Relaxed structures from a DFT study of an O vacancy holding one H in amorphous InGaZnO4 of low density (4.75 g/cm³)

They can include metastable forms and reference structures, such as a clean host or a free molecule. Learned potentials proposed many of the starting structures, and made any amorphous part.

A periodic cell (Ga24HIn24O95Zn24, charge -1), relaxed in r2SCAN:
168
Lattice="13.7055 0 0 0 13.7055 0 0 0 13.7055" pbc="T T T"
In 6.925 1.677 0.067
Zn 1.042 11.084 0.102
O 13.026 1.083 0.268
O 7.356 8.197 0.347
Ga 2.994 8.309 0.328
Zn 2.986 2.972 0.705
O 5.614 3.136 0.698
O 10.236 11.657 0.679
Ga 7.44 6.409 0.769
Ga 10.395 7.484 0.824
O 11.789 6.247 0.927
O 8.468 0.608 0.95
In 10.304 4.433 1.059
In 0.111 6.754 1.127
O 2.23 6.903 1.149
O 2.197 9.893 1.057
In 4.122 10.918 1.065
O 4.575 8.687 1.206
O 6.22 10.833 1.222
In 0.975 0.179 1.33
O 9.172 6.173 1.298
O 13.381 12.106 1.34
Zn 12.126 1.925 1.668
Ga 2.642 5.1 1.764
H 6.523 5.605 1.802
Ga 6.508 9.063 1.775
O 8.664 3.225 1.935
O 2.243 1.676 1.984
O 10.714 8.798 1.989
Zn 6.755 3.879 2.096
O 0.763 5.092 2.218
In 9.735 10.647 2.332
O 11.636 3.614 2.36
O 13.509 8.355 2.447
Ga 9.07 1.507 2.538
O 10.783 0.899 2.759
O 8.057 9.56 2.77
O 3.832 11.923 2.828
Zn 4.146 7.594 2.943
O 3.83 5.701 3.04
Zn 1.484 9.065 2.965
O 6.061 7.921 3.246
O 13.317 1.794 3.437
Ga 11.979 8.754 3.38
In 13.158 11.892 3.395
O 1.234 13.284 3.439
In 13.387 4.004 3.534
O 11.505 10.599 3.67
O 6.138 3.584 3.842
Ga 2.343 11.834 3.902
In 1.801 1.544 4.013
O 2.97 8.651 4.006
O 0.976 10.655 3.988
O 8.967 11.674 4.106
O 8.35 1.239 4.249
Ga 11.849 1.033 4.305
Zn 4.99 12.328 4.348
Zn 4.815 4.853 4.379
Ga 7.745 10.219 4.436
O 1.39 3.462 4.685
O 12.182 13.022 4.827
O 5.756 0.364 4.891
O 11.774 8.024 4.987
O 12.344 4.959 5.06
Ga 6.293 7.758 5.068
O 6.505 11.412 5.099
Zn 10.667 11.835 5.075
In 7.339 2.842 5.242
In 7.756 13.171 5.281
O 3.251 12.33 5.396
O 5.982 6.036 5.649
O 7.641 8.895 5.67
O 3.009 1.713 5.869
O 11.367 1.856 5.864
In 10.864 3.89 5.935
In 13.022 6.789 5.92
O 4.986 8.622 6.043
O 3.924 4.425 6.097
O 1.342 6.935 6.106
In 2.917 8.348 6.075
Ga 4.734 1.059 6.219
Ga 2.361 3.514 6.235
O 8.833 3.688 6.336
O 9.704 12.694 6.51
O 6.028 2.354 6.919
Zn 6.13 9.902 6.882
Ga 4.773 5.804 7.027
Ga 3.05 11.577 7.042
Zn 10.769 0.512 7.205
O 2.103 9.95 7.175
O 7.234 13.321 7.423
O 4.711 11.093 7.583
O 4.485 0.047 7.726
O 1.431 4.055 7.715
O 3.529 6.934 7.731
O 10.834 4.802 7.787
O 13.173 6.502 8.004
Zn 8.712 11.961 7.987
In 1.575 6.137 8.096
Zn 7.585 1.319 8.154
O 9.493 1.579 8.274
Zn 9.363 3.626 8.288
O 7.189 10.761 8.276
O 1.913 12.427 8.274
Ga 5.813 12.359 8.261
Ga 5.415 3.14 8.559
O 5.351 4.966 8.596
In 2.748 0.647 8.722
O 0.799 1.325 8.755
Zn 0.292 3.113 8.989
Ga 11.968 5.57 8.999
O 11.612 13.476 8.954
In 1.537 10.466 9.146
O 3.881 2.416 9.255
Zn 13.599 13.453 9.426
O 6.814 2.417 9.565
O 9.214 11.659 9.817
O 12.695 4.13 9.937
O 13.362 11.411 9.932
Zn 10.258 0.916 9.951
Zn 7.85 10.181 10.024
O 2.175 6.045 10.111
In 11.213 11.737 10.147
O 5.832 12.662 10.089
O 9.416 3.688 10.177
In 4.219 5.78 10.24
O 3.314 10.65 10.186
O 0.732 8.856 10.265
O 11.313 6.629 10.389
O 8.624 8.383 10.474
O 5.305 7.445 10.736
O 11.39 9.665 10.676
O 3.168 0.151 10.802
Ga 8.109 2.68 10.907
Ga 10.355 8.158 10.918
O 8.547 0.801 11.086
Zn 11.165 3.508 11.069
Ga 13.186 9.851 11.107
Zn 4.116 12.187 11.068
In 4.405 9.298 11.238
Ga 6.957 13.519 11.209
In 4.229 2.115 11.336
O 0.277 0.236 11.38
O 11.275 1.64 11.403
Zn 1.422 7.33 11.36
O 4.704 4.151 11.464
O 6.525 9.766 11.473
In 7.122 7.75 11.802
Ga 1.927 0.364 12.172
O 5.793 0.927 12.174
O 11.304 12.755 12.188
Ga 12.454 0.615 12.284
O 2.95 8.207 12.251
In 11.942 6.096 12.378
O 7.623 12.38 12.49
O 7.706 3.168 12.574
O 7.087 5.916 12.742
O 0.104 6.848 12.693
O 10.473 7.694 12.713
O 4.462 11.106 12.69
O 2.689 1.961 12.759
Zn 6.073 4.306 12.769
O 11.045 4.303 12.817
O 13.28 10.35 12.84
Zn 6.478 10.951 13.024
In 9.4 13.099 13.157
O 1.983 12.811 13.536
Zn 12.004 11.483 13.703

A periodic cell (Ga24HIn24O95Zn24, charge -1), relaxed in HSE06:
168
Lattice="13.7055 0 0 0 13.7055 0 0 0 13.7055" pbc="T T T"
In 6.963 1.688 0.04
Zn 12.008 11.467 0.01
Zn 1.045 11.075 0.093
O 12.994 1.052 0.279
O 7.357 8.196 0.347
Ga 3.004 8.307 0.329
Zn 2.828 2.992 0.661
O 5.713 3.146 0.714
O 10.237 11.592 0.714
Ga 7.462 6.413 0.759
Ga 10.421 7.482 0.829
O 8.478 0.61 0.949
O 11.812 6.255 0.927
O 2.211 9.895 1.045
In 10.337 4.438 1.052
In 0.122 6.758 1.136
In 4.139 10.899 1.069
O 2.231 6.915 1.153
O 4.578 8.689 1.21
O 6.223 10.822 1.209
In 0.945 0.151 1.322
O 9.197 6.164 1.262
O 13.376 12.083 1.361
Zn 12.134 1.919 1.694
Ga 2.638 5.113 1.769
H 6.558 5.635 1.82
Ga 6.516 9.059 1.775
O 8.721 3.219 1.931
O 2.173 1.668 1.956
O 10.703 8.758 2.042
Zn 6.82 3.888 2.113
O 11.672 3.632 2.336
O 0.764 5.132 2.26
In 9.756 10.607 2.38
Ga 9.077 1.506 2.548
O 13.506 8.35 2.455
O 10.784 0.907 2.783
O 8.049 9.576 2.778
O 3.83 11.927 2.808
Zn 4.154 7.586 2.946
O 3.869 5.686 3.009
Zn 1.484 9.069 2.963
O 6.061 7.943 3.259
Ga 11.989 8.73 3.408
In 13.164 11.877 3.411
O 1.226 13.295 3.434
O 13.304 1.811 3.462
In 13.38 4.026 3.54
O 11.528 10.579 3.689
O 6.197 3.617 3.859
Ga 2.348 11.861 3.888
In 1.778 1.561 3.984
O 2.949 8.601 4.011
O 0.998 10.669 3.976
O 8.987 11.65 4.129
Ga 11.854 1.029 4.324
O 8.34 1.23 4.252
Zn 4.993 12.339 4.333
Zn 4.842 4.858 4.374
Ga 7.743 10.218 4.446
O 1.375 3.464 4.673
O 12.186 13.014 4.823
O 5.761 0.363 4.89
O 11.784 8.019 5.019
O 12.335 4.959 5.067
Ga 6.282 7.773 5.079
O 6.516 11.429 5.078
Zn 10.679 11.824 5.101
In 7.352 2.836 5.256
In 7.755 13.167 5.284
O 3.255 12.323 5.385
O 5.972 6.059 5.665
O 7.632 8.902 5.68
O 3.016 1.729 5.804
O 11.369 1.863 5.871
In 10.868 3.89 5.946
In 13.005 6.777 5.956
O 4.967 8.642 6.033
O 3.915 4.44 6.075
O 1.312 6.953 6.124
In 2.9 8.348 6.07
Ga 4.724 1.067 6.198
Ga 2.364 3.518 6.204
O 8.844 3.699 6.318
O 9.693 12.698 6.515
O 6.008 2.363 6.899
Zn 6.111 9.898 6.899
Ga 4.753 5.809 7.022
Ga 3.049 11.577 7.03
Zn 10.753 0.52 7.211
O 2.106 9.953 7.173
O 7.23 13.326 7.427
O 4.709 11.117 7.578
O 4.471 0.065 7.71
O 1.453 4.056 7.697
O 3.509 6.947 7.693
O 10.835 4.828 7.776
O 13.183 6.483 8.024
Zn 8.701 11.948 7.989
In 1.584 6.132 8.088
Zn 7.594 1.317 8.169
O 9.498 1.607 8.264
Zn 9.363 3.656 8.286
O 7.174 10.761 8.285
O 1.929 12.414 8.277
Ga 5.805 12.377 8.261
Ga 5.397 3.14 8.542
O 5.295 4.963 8.595
In 2.756 0.626 8.743
O 0.82 1.315 8.759
Zn 0.317 3.112 8.973
Ga 11.969 5.559 9.01
O 11.593 13.465 8.97
In 1.549 10.461 9.138
O 3.894 2.389 9.277
Zn 13.575 13.466 9.422
O 6.83 2.484 9.514
O 9.235 11.615 9.801
O 12.693 4.105 9.917
O 13.354 11.404 9.917
Zn 10.242 0.916 9.95
Zn 7.859 10.151 10.012
O 2.199 6.053 10.096
O 5.815 12.681 10.088
O 9.427 3.707 10.174
O 3.316 10.626 10.189
In 11.214 11.725 10.151
In 4.224 5.764 10.27
O 0.747 8.87 10.268
O 11.325 6.62 10.403
O 8.632 8.36 10.498
O 5.302 7.436 10.736
O 11.399 9.655 10.665
O 3.148 0.137 10.814
Ga 8.108 2.7 10.868
Ga 10.367 8.149 10.926
O 8.493 0.822 10.985
Zn 11.168 3.504 11.081
Ga 13.189 9.856 11.091
Zn 4.104 12.173 11.068
In 4.407 9.287 11.236
Ga 6.94 13.54 11.204
O 0.228 0.239 11.377
O 11.241 1.633 11.42
In 4.208 2.119 11.352
Zn 1.435 7.329 11.358
O 4.696 4.145 11.49
O 6.519 9.75 11.47
In 7.112 7.742 11.796
Ga 1.882 0.367 12.15
O 5.788 0.953 12.175
O 11.26 12.745 12.218
Ga 12.412 0.608 12.296
O 2.972 8.197 12.256
In 11.964 6.109 12.387
O 7.721 3.164 12.539
O 7.618 12.409 12.489
O 2.625 1.975 12.711
O 7.083 5.926 12.741
O 0.126 6.829 12.704
O 10.524 7.721 12.725
O 4.457 11.097 12.697
Zn 6.088 4.3 12.782
O 11.079 4.323 12.821
O 13.283 10.359 12.82
Zn 6.472 10.957 13.008
In 9.386 13.023 13.233
O 1.939 12.825 13.514

A periodic cell (Ga24HIn24O95Zn24, charge +1), relaxed in r2SCAN:
168
Lattice="13.7055 0 0 0 13.7055 0 0 0 13.7055" pbc="T T T"
In 7.111 1.776 0.218
O 7.201 8.061 0.189
Zn 1.042 10.976 0.179
O 13.086 1.08 0.261
Ga 7.307 6.192 0.62
Ga 3.189 8.34 0.555
O 10.233 11.451 0.596
Ga 10.29 7.419 0.814
In 3.978 11.476 0.767
O 8.485 0.352 0.916
Zn 3.689 2.171 0.88
O 11.755 6.267 0.911
O 6.011 10.919 0.901
In 10.197 4.348 0.983
O 5.468 2.714 1.05
In 0.017 6.922 1.089
O 2.419 10.004 1.114
O 9.078 6.094 1.225
In 0.987 0.208 1.317
O 2.122 7.091 1.33
O 13.432 12.079 1.295
Ga 6.414 9.191 1.387
Zn 12.16 1.96 1.629
O 8.672 2.949 1.62
O 4.7 8.5 1.623
Zn 6.293 4.304 1.883
O 2.257 1.746 2.012
O 10.49 8.637 2.134
O 13.415 8.675 2.222
O 11.656 3.655 2.264
In 9.654 10.539 2.282
Ga 9.157 1.346 2.411
O 7.735 9.629 2.616
O 10.888 0.835 2.699
O 3.879 12.267 2.679
O 0.522 5.693 2.806
Zn 1.474 9.204 2.81
Ga 2.221 6.293 3.066
O 3.927 5.76 3.281
H 6.744 6.385 3.298
Ga 11.947 8.742 3.328
Zn 4.481 7.725 3.397
In 13.2 11.824 3.35
O 1.181 13.388 3.407
O 13.322 1.88 3.458
O 6.504 7.293 3.531
In 13.256 4.066 3.59
O 11.505 10.591 3.576
O 6.321 3.952 3.785
Ga 2.419 12.051 3.787
O 2.508 7.998 3.905
O 1.179 10.74 3.91
In 1.744 1.657 4.034
O 8.954 11.542 4.043
O 8.394 1.16 4.106
Zn 5.035 12.675 4.196
Ga 11.892 0.982 4.282
Ga 7.571 10.271 4.301
Zn 4.897 4.848 4.639
O 1.379 3.615 4.66
O 12.231 12.963 4.776
O 5.803 0.671 4.857
O 6.438 11.575 4.95
O 11.891 8.056 4.956
Zn 10.695 11.774 4.993
In 7.227 2.681 5.061
O 12.177 4.903 5.13
In 7.861 13.177 5.225
O 3.32 12.484 5.3
Ga 6.417 7.617 5.366
O 4.815 8.621 5.37
O 7.503 9.063 5.688
O 11.383 1.788 5.838
O 2.955 1.811 5.86
In 12.949 6.699 5.944
In 10.718 3.775 5.957
In 2.8 8.26 6.046
O 6.073 6.035 6.128
Ga 4.687 1.165 6.232
O 3.863 4.513 6.223
O 1.291 6.788 6.152
O 8.71 3.423 6.332
Ga 2.287 3.602 6.258
O 9.732 12.684 6.396
Zn 6.043 10.066 6.632
O 5.954 2.442 6.928
Ga 3.05 11.64 6.906
O 2.11 9.988 6.996
Zn 10.822 0.46 7.196
Ga 4.68 5.809 7.288
O 7.256 13.392 7.294
O 4.714 11.129 7.434
O 4.464 0.05 7.66
O 1.414 4.069 7.787
O 10.709 4.805 7.766
O 3.463 7.076 7.754
Zn 8.738 11.984 7.891
Zn 7.635 1.393 8.037
O 13.093 6.5 8.029
O 7.163 10.84 8.144
Ga 5.861 12.397 8.147
In 1.494 6.159 8.199
O 1.958 12.412 8.208
O 9.549 1.512 8.287
Zn 9.338 3.556 8.321
Ga 5.42 3.105 8.617
In 2.762 0.636 8.742
O 5.205 4.914 8.81
O 0.817 1.296 8.862
O 11.675 13.411 8.914
Zn 0.267 3.078 9.022
Ga 11.869 5.543 8.99
In 1.558 10.424 9.014
O 3.928 2.346 9.367
Zn 13.638 13.397 9.466
O 6.872 2.389 9.557
O 9.268 11.629 9.68
Zn 10.342 0.863 9.945
O 12.665 4.125 9.895
Zn 7.849 10.218 9.894
O 13.429 11.358 9.862
O 3.395 10.49 9.951
O 5.888 12.766 9.969
In 11.251 11.673 10.078
O 9.476 3.616 10.206
O 2.126 6.058 10.2
O 0.848 8.842 10.262
O 11.271 6.612 10.398
O 8.672 8.469 10.381
In 4.105 5.642 10.475
O 11.468 9.643 10.666
Zn 4.181 12.066 10.734
O 3.229 0.041 10.773
O 5.24 7.302 10.841
Ga 8.182 2.591 10.909
Ga 10.368 8.178 10.911
O 8.651 0.758 11.124
Zn 11.231 3.447 11.087
Ga 13.267 9.833 11.068
In 4.329 9.175 11.176
Ga 7.028 13.507 11.182
O 11.493 1.576 11.295
O 6.432 9.717 11.252
In 4.376 1.956 11.395
O 0.397 0.002 11.498
Zn 1.464 7.38 11.486
O 4.663 4.043 11.687
In 7.166 7.767 11.661
Ga 2.072 0.173 12.202
O 7.744 12.173 12.222
O 11.351 12.688 12.173
Ga 12.537 0.517 12.289
O 5.961 0.876 12.279
Zn 6.325 4.49 12.357
O 7.497 5.92 12.45
In 11.896 6.096 12.38
O 4.375 11.136 12.45
O 7.69 3.161 12.54
O 3.023 8.183 12.471
O 0.08 6.844 12.697
O 10.473 7.748 12.72
Zn 6.371 10.98 12.724
O 11.092 4.257 12.812
O 13.36 10.303 12.814
O 2.896 1.701 12.872
In 9.411 12.935 13.095
Zn 12.024 11.382 13.667
O 2.181 12.713 13.698

A periodic cell (Ga24HIn24O95Zn24, charge +1), relaxed in HSE06:
168
Lattice="13.7055 0 0 0 13.7055 0 0 0 13.7055" pbc="T T T"
In 7.099 1.768 0.197
O 7.198 8.065 0.184
Zn 1.045 10.993 0.175
O 13.079 1.069 0.281
Ga 3.201 8.347 0.548
Ga 7.323 6.202 0.616
O 10.23 11.431 0.631
Ga 10.315 7.423 0.822
In 3.982 11.467 0.766
O 8.48 0.375 0.911
Zn 3.674 2.184 0.868
O 11.775 6.279 0.913
O 6.006 10.912 0.893
O 5.469 2.703 1.032
In 10.212 4.357 0.99
In 0.035 6.901 1.093
O 2.425 10.007 1.097
O 9.099 6.099 1.204
In 0.983 0.204 1.32
O 2.131 7.111 1.328
O 13.433 12.08 1.311
Ga 6.421 9.193 1.385
O 8.691 2.961 1.613
O 4.705 8.508 1.622
Zn 12.164 1.969 1.652
Zn 6.309 4.283 1.894
O 2.25 1.738 2.006
O 10.498 8.622 2.158
O 11.677 3.681 2.257
O 13.42 8.621 2.259
In 9.667 10.513 2.31
Ga 9.143 1.366 2.42
O 7.738 9.638 2.615
O 10.872 0.871 2.717
O 3.87 12.262 2.663
O 0.568 5.641 2.759
Zn 1.477 9.193 2.811
Ga 2.239 6.29 3.044
O 3.939 5.759 3.267
H 6.773 6.408 3.284
Zn 4.488 7.722 3.394
Ga 11.952 8.729 3.354
In 13.2 11.825 3.357
O 1.179 13.399 3.406
O 13.313 1.896 3.471
O 6.511 7.298 3.54
In 13.255 4.082 3.598
O 11.524 10.58 3.586
O 6.321 3.917 3.795
Ga 2.413 12.061 3.774
O 2.511 7.981 3.91
O 1.179 10.749 3.882
In 1.735 1.669 4.016
O 8.373 1.16 4.114
O 8.968 11.521 4.053
Zn 5.031 12.648 4.19
Ga 11.889 0.993 4.289
Ga 7.585 10.257 4.307
Zn 4.904 4.843 4.623
O 1.361 3.605 4.667
O 12.224 12.969 4.758
O 5.803 0.631 4.858
O 6.454 11.563 4.939
O 11.874 8.054 4.985
Zn 10.699 11.771 5.004
In 7.254 2.7 5.082
O 12.183 4.919 5.135
In 7.843 13.175 5.224
O 3.317 12.447 5.289
Ga 6.421 7.606 5.372
O 4.815 8.598 5.382
O 7.505 9.049 5.688
O 2.968 1.814 5.816
O 11.387 1.803 5.843
In 10.74 3.787 5.975
In 12.925 6.713 5.982
In 2.792 8.253 6.045
O 6.08 6.028 6.131
Ga 4.689 1.156 6.213
Ga 2.294 3.591 6.245
O 3.855 4.517 6.199
O 1.257 6.823 6.17
O 8.734 3.461 6.314
O 9.717 12.691 6.393
Zn 6.038 10.055 6.632
O 5.949 2.438 6.902
Ga 3.047 11.622 6.899
O 2.115 9.972 7.007
Zn 10.804 0.471 7.197
Ga 4.675 5.799 7.27
O 7.252 13.383 7.297
O 4.715 11.135 7.425
O 4.456 0.054 7.648
O 3.454 7.058 7.725
O 1.43 4.069 7.774
O 10.721 4.818 7.772
Zn 8.731 11.96 7.883
O 13.1 6.488 8.049
Zn 7.645 1.368 8.06
O 7.153 10.829 8.142
Ga 5.855 12.394 8.146
In 1.499 6.151 8.187
O 1.97 12.395 8.205
O 9.554 1.542 8.279
Zn 9.332 3.589 8.327
Ga 5.416 3.098 8.593
In 2.768 0.612 8.748
O 5.173 4.9 8.792
O 0.837 1.289 8.861
O 11.655 13.412 8.937
Zn 0.286 3.079 9.013
Ga 11.876 5.537 9.01
In 1.564 10.424 9.018
O 3.947 2.316 9.362
O 6.889 2.437 9.517
Zn 13.618 13.415 9.476
O 9.283 11.583 9.66
Zn 10.333 0.885 9.95
O 12.666 4.108 9.89
Zn 7.855 10.181 9.873
O 13.42 11.363 9.856
O 3.392 10.485 9.961
O 5.885 12.764 9.966
In 11.246 11.67 10.081
O 9.479 3.622 10.214
O 2.144 6.073 10.178
O 0.852 8.866 10.277
O 11.285 6.612 10.416
O 8.676 8.441 10.397
In 4.112 5.65 10.46
O 11.469 9.646 10.666
Zn 4.174 12.069 10.744
O 3.208 0.037 10.777
O 5.239 7.311 10.805
Ga 8.169 2.61 10.894
Ga 10.377 8.176 10.921
O 8.612 0.779 11.065
Zn 11.233 3.452 11.108
Ga 13.265 9.851 11.066
In 4.337 9.176 11.168
Ga 7.017 13.522 11.176
O 11.469 1.578 11.325
O 6.434 9.706 11.257
In 4.354 1.974 11.391
O 0.372 0.024 11.508
Zn 1.473 7.381 11.482
O 4.64 4.056 11.675
In 7.151 7.756 11.652
Ga 2.052 0.189 12.198
O 7.734 12.211 12.241
O 11.319 12.696 12.203
Ga 12.516 0.523 12.31
O 5.942 0.894 12.257
Zn 6.289 4.478 12.407
O 7.453 5.924 12.45
In 11.912 6.111 12.394
O 7.66 3.151 12.526
O 3.053 8.18 12.466
O 4.377 11.14 12.457
O 0.1 6.821 12.709
O 10.506 7.766 12.732
Zn 6.375 10.984 12.716
O 11.1 4.285 12.824
O 13.359 10.325 12.808
O 2.882 1.718 12.853
In 9.398 12.898 13.148
Zn 12.024 11.389 13.683
O 2.17 12.733 13.694

A periodic cell (Ga24HIn24O95Zn24, charge +1), relaxed in r2SCAN:
168
Lattice="13.7055 0 0 0 13.7055 0 0 0 13.7055" pbc="T T T"
Zn 12.035 11.563 0.039
O 2.322 12.949 0.001
In 6.838 1.607 0.125
O 7.598 8.175 0.294
O 13.01 0.84 0.411
Ga 3.23 8.204 0.396
Ga 7.523 6.319 0.625
O 4.966 7.799 0.706
Zn 0.611 10.144 0.7
In 3.775 11.464 0.747
Ga 10.313 7.581 0.755
O 10.302 11.845 0.798
Zn 3.39 2.063 0.858
O 11.808 6.417 0.941
O 8.514 0.758 0.97
In 10.545 4.545 1.109
In 0.121 6.808 1.132
O 5.672 10.565 1.053
O 2.471 9.81 1.189
O 5.259 2.24 1.334
O 9.243 6.173 1.296
O 2.205 6.972 1.259
In 0.972 13.68 1.387
O 13.501 11.855 1.461
Ga 6.408 8.954 1.574
Zn 12.287 1.889 1.786
O 10.68 8.876 1.941
Zn 5.296 6.326 1.966
O 2.06 1.669 2.083
O 8.939 3.382 2.083
O 12.137 3.731 2.063
O 13.616 8.754 2.117
H 5.463 2.551 2.243
Zn 7.296 4.449 2.257
In 9.725 10.688 2.337
O 7.835 9.85 2.536
Ga 9.155 1.587 2.552
O 3.82 12.289 2.683
O 10.864 1.03 2.858
O 3.948 5.286 2.858
O 0.643 5.745 2.925
Ga 2.422 6.264 3.01
Zn 1.713 9.06 3.001
O 6.09 7.78 3.057
Ga 12.065 8.795 3.198
O 1.171 13.281 3.533
In 13.265 11.774 3.558
O 13.307 1.854 3.685
O 6.299 3.618 3.659
In 13.418 4.059 3.673
O 11.572 10.566 3.7
Ga 2.468 11.973 3.884
O 2.692 7.801 3.987
O 1.259 10.626 4.012
In 1.703 1.547 4.142
O 8.382 1.175 4.194
O 9.034 11.579 4.166
Zn 5.049 12.702 4.16
Ga 7.572 10.329 4.263
Zn 4.894 4.734 4.419
Ga 11.852 0.989 4.456
O 1.512 3.558 4.671
O 11.959 7.884 4.7
O 5.748 0.718 4.883
Ga 6.022 7.84 4.872
O 6.476 11.673 4.889
O 12.216 12.961 4.889
Zn 10.72 11.75 5.14
In 7.186 2.612 5.197
O 12.194 4.818 5.162
In 7.916 13.157 5.293
O 3.378 12.448 5.369
O 7.372 9.006 5.483
O 5.834 6.138 5.568
O 4.764 8.798 5.812
In 12.972 6.66 5.875
O 2.889 1.69 6.034
O 11.315 1.791 6.002
In 10.676 3.788 6.029
O 3.954 4.366 6.102
In 2.812 8.243 6.106
O 1.284 6.822 6.205
Ga 4.673 1.102 6.303
Ga 2.346 3.533 6.309
O 8.662 3.456 6.399
O 9.761 12.679 6.548
Zn 6.078 9.901 6.795
O 5.974 2.383 7
Ga 4.754 5.787 7.014
Ga 3.093 11.568 6.968
O 2.092 9.959 7.085
Zn 10.751 0.499 7.362
O 7.255 13.37 7.354
O 4.751 11.106 7.524
O 4.5 0.046 7.77
O 1.389 4.05 7.765
O 10.604 4.799 7.835
O 3.512 6.878 7.796
O 13.033 6.444 7.964
Zn 8.725 12.004 8.016
Zn 7.523 1.351 8.184
In 1.44 6.128 8.189
O 7.207 10.783 8.188
O 1.947 12.423 8.181
Ga 5.864 12.369 8.197
O 9.433 1.527 8.439
Zn 9.247 3.558 8.414
Ga 5.404 3.189 8.603
O 5.402 5.016 8.584
In 2.693 0.669 8.652
O 0.741 1.307 8.823
Zn 0.206 3.089 8.997
Ga 11.819 5.549 8.981
In 1.508 10.493 9.073
O 11.596 13.519 9.083
O 3.833 2.464 9.21
Zn 13.584 13.464 9.559
O 6.75 2.402 9.676
O 12.59 4.111 9.892
O 9.149 11.768 9.876
Zn 7.806 10.252 9.979
O 3.343 10.605 10.013
O 13.385 11.466 9.97
O 5.921 12.692 10.033
Zn 10.248 0.952 10.108
In 4.154 5.915 10.096
O 2.108 6.113 10.152
O 0.718 8.903 10.244
In 11.171 11.752 10.182
O 9.355 3.625 10.327
O 11.274 6.669 10.362
O 8.622 8.496 10.416
O 11.414 9.705 10.615
O 3.166 0.185 10.732
O 5.267 7.465 10.835
Zn 4.112 12.203 10.78
Ga 10.34 8.223 10.861
Ga 8.043 2.637 11.048
Zn 11.164 3.514 11.145
Ga 13.2 9.906 11.125
In 4.263 2.143 11.247
O 8.527 0.803 11.324
In 4.345 9.339 11.251
Ga 6.929 13.48 11.297
O 4.661 4.232 11.356
Zn 1.429 7.441 11.405
O 6.478 9.846 11.432
O 0.356 0.204 11.529
O 11.298 1.65 11.561
In 7.155 7.893 11.8
Ga 2.054 0.324 12.21
O 5.726 0.912 12.217
Zn 6.235 4.674 12.165
O 11.31 12.744 12.206
In 11.954 6.211 12.341
O 2.849 8.393 12.346
Ga 12.492 0.578 12.366
O 7.468 5.983 12.498
O 4.408 11.281 12.476
O 7.402 3.197 12.667
O 0.14 6.862 12.72
O 10.507 7.797 12.664
O 7.543 12.432 12.686
O 2.823 1.949 12.767
O 11.098 4.418 12.819
O 13.189 10.273 12.899
Zn 6.343 10.984 13.013
In 9.398 13.165 13.184
